Relaxed structures from a DFT study of SiClI adsorbed on Si-terminated TaSi2(10-12)

They can include metastable forms and reference structures, such as a clean host or a free molecule. Learned potentials proposed many of the starting structures, and made any amorphous part.

A slab (ClISi61Ta27), relaxed in rev-vdW-DF2 with the first 45 atoms held:
90
Lattice="14.3049 0 0 -4.6427 10.6756 0 0 0 25" pbc="T T F"
Si 10.787 1.638 6
Si 6.519 2.264 6.038
Si -0.298 5.197 6
Si 9.74 5.822 6.038
Si 2.923 8.755 6
Si -1.344 9.381 6.038
Si 13.721 0.529 6.488
Si 2.636 4.087 6.488
Si 5.857 7.646 6.488
Ta 8.317 0.564 6.88
Si 4.068 1.101 6.86
Ta 11.538 4.123 6.88
Si 7.289 4.66 6.86
Ta 0.454 7.681 6.88
Si 10.509 8.218 6.86
Ta 0.257 3.004 7.31
Ta 3.478 6.563 7.31
Ta 6.698 10.121 7.31
Ta 1.67 0.107 7.74
Ta 4.891 3.665 7.74
Ta 8.112 7.224 7.74
Si 9.069 3.049 7.759
Si -2.015 6.607 7.759
Si 1.205 10.166 7.759
Si 12.182 1.921 8.132
Si 1.098 5.48 8.132
Si 4.319 9.038 8.132
Si 6.761 2.045 8.581
Si 2.493 2.671 8.62
Si 9.981 5.604 8.581
Si 5.714 6.229 8.62
Si -1.103 9.162 8.581
Si 8.935 9.788 8.62
Si 9.695 0.936 9.069
Si -1.389 4.494 9.069
Si 1.831 8.053 9.069
Si 0.042 1.508 9.442
Si 3.263 5.067 9.442
Si 6.483 8.625 9.442
Ta 4.291 0.971 9.461
Ta 7.512 4.53 9.461
Ta 10.733 8.088 9.461
Ta 10.536 3.411 9.891
Ta -0.548 6.97 9.891
Ta 2.672 10.528 9.891
Ta 11.945 0.515 10.295
Si 5.051 3.442 10.31
Ta 0.864 4.076 10.305
Si 8.266 7 10.31
Ta 4.087 7.626 10.304
Si -2.83 10.558 10.307
Si 8.177 2.333 10.694
Si 11.395 5.891 10.699
Si 0.315 9.425 10.731
Si 2.702 2.455 11.218
Si 12.776 3.076 11.169
Si 1.69 6.648 11.176
Si 9.142 9.578 11.234
Si 4.92 10.194 11.167
Si 5.93 6.019 11.254
Si 5.653 1.356 11.729
Si 8.864 4.925 11.72
Si -2.209 8.501 11.723
Ta 0.281 1.407 12.015
Ta 3.512 4.972 12.018
Ta 6.736 8.524 12.021
Si 10.412 1.914 12.196
Si -0.654 5.442 12.193
Si 2.563 9.022 12.205
Ta 3.311 0.261 12.423
Ta 6.546 3.791 12.394
Ta 9.759 7.361 12.393
Ta 7.942 0.923 12.824
Ta 11.127 4.439 12.828
Si 12.223 0.246 12.939
Si 4.374 7.376 12.948
Ta 0.058 8.012 12.909
Si 1.151 3.768 12.959
Si 4.131 2.722 13.203
Si 7.356 6.228 13.257
Si -3.758 9.806 13.255
Si -2.248 6.771 13.503
Si 12.734 2.606 13.572
Si 8.874 3.301 13.614
Si 1.688 6.142 13.553
Si 4.911 9.757 13.568
Si 1.104 10.443 13.639
Si 3.727 0.151 14.902
I -0.542 8.383 15.844
Cl 3.489 1.287 16.628

A slab (ClISi61Ta27), relaxed in rev-vdW-DF2 with the first 45 atoms held:
90
Lattice="14.3049 0 0 -4.6427 10.6756 0 0 0 25" pbc="T T F"
Si 10.787 1.638 6
Si 6.519 2.264 6.038
Si -0.298 5.197 6
Si 9.74 5.822 6.038
Si 2.923 8.755 6
Si -1.344 9.381 6.038
Si 13.721 0.529 6.488
Si 2.636 4.087 6.488
Si 5.857 7.646 6.488
Ta 8.317 0.564 6.88
Si 4.068 1.101 6.86
Ta 11.538 4.123 6.88
Si 7.289 4.66 6.86
Ta 0.454 7.681 6.88
Si 10.509 8.218 6.86
Ta 0.257 3.004 7.31
Ta 3.478 6.563 7.31
Ta 6.698 10.121 7.31
Ta 1.67 0.107 7.74
Ta 4.891 3.665 7.74
Ta 8.112 7.224 7.74
Si 9.069 3.049 7.759
Si -2.015 6.607 7.759
Si 1.205 10.166 7.759
Si 12.182 1.921 8.132
Si 1.098 5.48 8.132
Si 4.319 9.038 8.132
Si 6.761 2.045 8.581
Si 2.493 2.671 8.62
Si 9.981 5.604 8.581
Si 5.714 6.229 8.62
Si -1.103 9.162 8.581
Si 8.935 9.788 8.62
Si 9.695 0.936 9.069
Si -1.389 4.494 9.069
Si 1.831 8.053 9.069
Si 0.042 1.508 9.442
Si 3.263 5.067 9.442
Si 6.483 8.625 9.442
Ta 4.291 0.971 9.461
Ta 7.512 4.53 9.461
Ta 10.733 8.088 9.461
Ta 10.536 3.411 9.891
Ta -0.548 6.97 9.891
Ta 2.672 10.528 9.891
Ta 11.939 0.501 10.307
Si 5.049 3.441 10.309
Ta 0.866 4.066 10.301
Si 8.25 6.992 10.292
Ta 4.079 7.63 10.29
Si -2.811 10.576 10.358
Si 8.185 2.326 10.694
Si 11.411 5.884 10.701
Si 0.333 9.423 10.683
Si 1.687 6.62 11.143
Si 2.717 2.46 11.218
Si 12.778 3.063 11.174
Si 9.204 9.594 11.164
Si 4.92 10.177 11.157
Si 5.909 6.016 11.26
Si 5.7 1.355 11.684
Si 8.859 4.902 11.711
Si -2.223 8.513 11.752
Ta 0.263 1.396 12.035
Ta 3.499 4.956 12.03
Ta 6.744 8.51 12.035
Si 10.388 1.923 12.197
Si -0.681 5.49 12.237
Si 2.527 9.035 12.195
Ta 3.424 0.26 12.382
Ta 6.545 3.785 12.38
Ta 9.707 7.325 12.351
Ta 7.931 0.903 12.838
Ta 11.121 4.416 12.807
Si 1.083 3.846 12.946
Si 4.354 7.419 12.923
Ta 0.061 8.058 12.877
Si 12.223 0.258 12.961
Si 4.2 2.671 13.195
Si 7.364 6.188 13.242
Si 1.788 6.285 13.541
Si -2.353 6.755 13.533
Si 12.746 2.62 13.605
Si 8.86 3.304 13.62
Si 9.66 9.635 13.55
Si 4.995 9.829 13.572
Si 1.06 10.478 13.637
Si 1.669 0.57 14.143
I -1.179 7.853 15.546
Cl 1.41 1.342 16.068

A slab (ClISi61Ta27), relaxed in rev-vdW-DF2 with the first 45 atoms held:
90
Lattice="14.3049 0 0 -4.6427 10.6756 0 0 0 25" pbc="T T F"
Si 10.787 1.638 6
Si 6.519 2.264 6.038
Si -0.298 5.197 6
Si 9.74 5.822 6.038
Si 2.923 8.755 6
Si -1.344 9.381 6.038
Si 13.721 0.529 6.488
Si 2.636 4.087 6.488
Si 5.857 7.646 6.488
Ta 8.317 0.564 6.88
Si 4.068 1.101 6.86
Ta 11.538 4.123 6.88
Si 7.289 4.66 6.86
Ta 0.454 7.681 6.88
Si 10.509 8.218 6.86
Ta 0.257 3.004 7.31
Ta 3.478 6.563 7.31
Ta 6.698 10.121 7.31
Ta 1.67 0.107 7.74
Ta 4.891 3.665 7.74
Ta 8.112 7.224 7.74
Si 9.069 3.049 7.759
Si -2.015 6.607 7.759
Si 1.205 10.166 7.759
Si 12.182 1.921 8.132
Si 1.098 5.48 8.132
Si 4.319 9.038 8.132
Si 6.761 2.045 8.581
Si 2.493 2.671 8.62
Si 9.981 5.604 8.581
Si 5.714 6.229 8.62
Si -1.103 9.162 8.581
Si 8.935 9.788 8.62
Si 9.695 0.936 9.069
Si -1.389 4.494 9.069
Si 1.831 8.053 9.069
Si 0.042 1.508 9.442
Si 3.263 5.067 9.442
Si 6.483 8.625 9.442
Ta 4.291 0.971 9.461
Ta 7.512 4.53 9.461
Ta 10.733 8.088 9.461
Ta 10.536 3.411 9.891
Ta -0.548 6.97 9.891
Ta 2.672 10.528 9.891
Ta 11.958 0.509 10.293
Si 5.045 3.445 10.313
Ta 0.864 4.069 10.297
Si 8.267 7.005 10.325
Ta 4.085 7.633 10.304
Si -2.812 10.57 10.314
Si 8.178 2.324 10.695
Si 11.405 5.887 10.697
Si 0.311 9.438 10.698
Si 12.767 3.083 11.172
Si 5.919 6.01 11.24
Si 1.693 6.643 11.173
Si 4.907 10.201 11.17
Si 2.704 2.461 11.259
Si 9.155 9.563 11.311
Si 5.651 1.367 11.715
Si 8.863 4.914 11.714
Si -2.26 8.488 11.784
Ta 0.275 1.432 12.015
Ta 3.509 4.972 12.024
Ta 6.714 8.534 12.017
Si 10.393 1.92 12.194
Si -0.658 5.465 12.18
Si 2.544 9.04 12.21
Ta 3.339 0.233 12.389
Ta 6.547 3.789 12.39
Ta 9.761 7.302 12.451
Ta 7.914 0.92 12.84
Ta 11.135 4.461 12.834
Ta 0.039 8.03 12.842
Si 12.179 0.265 12.938
Si 1.136 3.822 12.943
Si 4.356 7.396 12.95
Si 4.147 2.668 13.249
Si 7.329 6.231 13.252
Si -3.688 9.961 13.318
Si 12.744 2.623 13.584
Si 8.875 3.308 13.623
Si 1.68 6.207 13.576
Si -2.172 6.793 13.613
Si 4.924 9.784 13.583
Si 1.013 10.429 13.611
Si 9.714 8.324 14.843
I 7.764 9.225 16.165
Cl -3.197 8.011 16.392

A slab (ClISi61Ta27), relaxed in rev-vdW-DF2 with the first 45 atoms held:
90
Lattice="14.3049 0 0 -4.6427 10.6756 0 0 0 25" pbc="T T F"
Si 10.787 1.638 6
Si 6.519 2.264 6.038
Si -0.298 5.197 6
Si 9.74 5.822 6.038
Si 2.923 8.755 6
Si -1.344 9.381 6.038
Si 13.721 0.529 6.488
Si 2.636 4.087 6.488
Si 5.857 7.646 6.488
Ta 8.317 0.564 6.88
Si 4.068 1.101 6.86
Ta 11.538 4.123 6.88
Si 7.289 4.66 6.86
Ta 0.454 7.681 6.88
Si 10.509 8.218 6.86
Ta 0.257 3.004 7.31
Ta 3.478 6.563 7.31
Ta 6.698 10.121 7.31
Ta 1.67 0.107 7.74
Ta 4.891 3.665 7.74
Ta 8.112 7.224 7.74
Si 9.069 3.049 7.759
Si -2.015 6.607 7.759
Si 1.205 10.166 7.759
Si 12.182 1.921 8.132
Si 1.098 5.48 8.132
Si 4.319 9.038 8.132
Si 6.761 2.045 8.581
Si 2.493 2.671 8.62
Si 9.981 5.604 8.581
Si 5.714 6.229 8.62
Si -1.103 9.162 8.581
Si 8.935 9.788 8.62
Si 9.695 0.936 9.069
Si -1.389 4.494 9.069
Si 1.831 8.053 9.069
Si 0.042 1.508 9.442
Si 3.263 5.067 9.442
Si 6.483 8.625 9.442
Ta 4.291 0.971 9.461
Ta 7.512 4.53 9.461
Ta 10.733 8.088 9.461
Ta 10.536 3.411 9.891
Ta -0.548 6.97 9.891
Ta 2.672 10.528 9.891
Ta 11.949 0.51 10.305
Si 5.034 3.439 10.309
Ta 0.863 4.075 10.294
Si 8.27 7.002 10.311
Ta 4.084 7.636 10.304
Si -2.817 10.56 10.309
Si 8.176 2.305 10.735
Si 11.4 5.893 10.689
Si 0.309 9.449 10.695
Si 2.699 2.461 11.241
Si 12.784 3.077 11.164
Si 5.922 6.015 11.223
Si 1.694 6.637 11.167
Si 4.908 10.211 11.186
Si 9.149 9.577 11.255
Si 5.653 1.373 11.72
Si 8.873 4.919 11.724
Si -2.22 8.484 11.717
Ta 0.293 1.408 12.021
Ta 3.503 4.966 12.016
Ta 6.73 8.533 12.022
Si 10.427 1.907 12.207
Si -0.667 5.475 12.197
Si 2.565 9.009 12.192
Ta 3.319 0.241 12.392
Ta 6.534 3.811 12.422
Ta 9.767 7.349 12.394
Ta 11.171 4.491 12.817
Ta 0.044 8.005 12.826
Ta 7.909 0.901 12.929
Si 1.138 3.809 12.938
Si 12.237 0.265 12.951
Si 4.369 7.336 12.957
Si 7.351 6.274 13.208
Si 4.126 2.687 13.255
Si -3.727 9.788 13.255
Si 0.968 10.332 13.519
Si 12.787 2.655 13.566
Si 8.999 3.346 13.626
Si 1.658 6.175 13.571
Si -2.208 6.865 13.611
Si 4.909 9.715 13.571
Si 6.964 3.459 14.884
Cl 7.346 1.388 15.569
I 6.628 4.719 16.988
